LaZr2Al (Cmcm)

LaZr2Al was modelled from LaZr2Sn (Cmcm; itself a constructed crystal) by replacing Sn by Al.

How was it computed?
The DFT code relaxed the cell in r2SCAN, with the DFT code's soft PAW datasets, plane waves to 500 eV, Gaussian smearing of 0.1 eV. A copy was also relaxed with the hybrid HSE06, PBEsol and the machine-learned potential MACE-MPA-0.

Computing times, on virtual CPUs of a shared Intel Xeon server
Method | k-points | One run
r2SCAN | 9×8×8 | 2.7 min on 2 CPUs
PBEsol | 9×8×8 | 4.2 min on 1 CPU
r2SCAN+SOC | 9×8×8 | 6.4 min on 2 CPUs
HSE06 | 7×7×7 | 1.8 min on 8 CPUs
MACE-MPA-0 | n/a | under 1 s on 1 CPU
One run is the wall time to compute the 8-atom cell from scratch, at fixed geometry with those k-points, plus any analysis of its bands, orbitals and charges, which differs between methods.

HSE06 tends to make a metal's bands too wide and its moments too large, so a GGA is often nearer to measurement. The density of states is a broadened average over interpolated bands, and can be 20% or more from the value at the Fermi level itself.

Where are the atoms?
The crystal is orthorhombic (Cmcm). Its primitive cell in extended XYZ format, in Å:
8
Lattice="0 0 -4.472 -4.5354 0 0 -2.2677 10.3998 0" pbc="T T T"
Zr -2.268 1.101 -3.354
Zr -4.535 9.299 -1.118
Zr -2.268 9.268 -3.354
Zr -4.535 1.131 -1.118
Al -4.535 7.327 -3.354
Al -2.268 3.072 -1.118
La -4.535 4.017 -3.354
La -2.268 6.382 -1.118

What is known of its stability?
At 0 K, r2SCAN finds almost no stiffness against one strain.

What does the calculation predict?
Property | r2SCAN | HSE06 | PBEsol | MACE-MPA-0
Formation energy (eV/atom) | −0.183 | −0.189 | −0.144 | −0.182
Volume per atom (Å³) | 26.37 | 26.65 | 24.99 | 25.78
Density of states at E_F (states/eV per atom) | 1.14 | 0.97 | 1.23 | n/a

It has no band gap in r2SCAN, and the states at the Fermi level are mainly Zr d and La d. It has none in HSE06 either.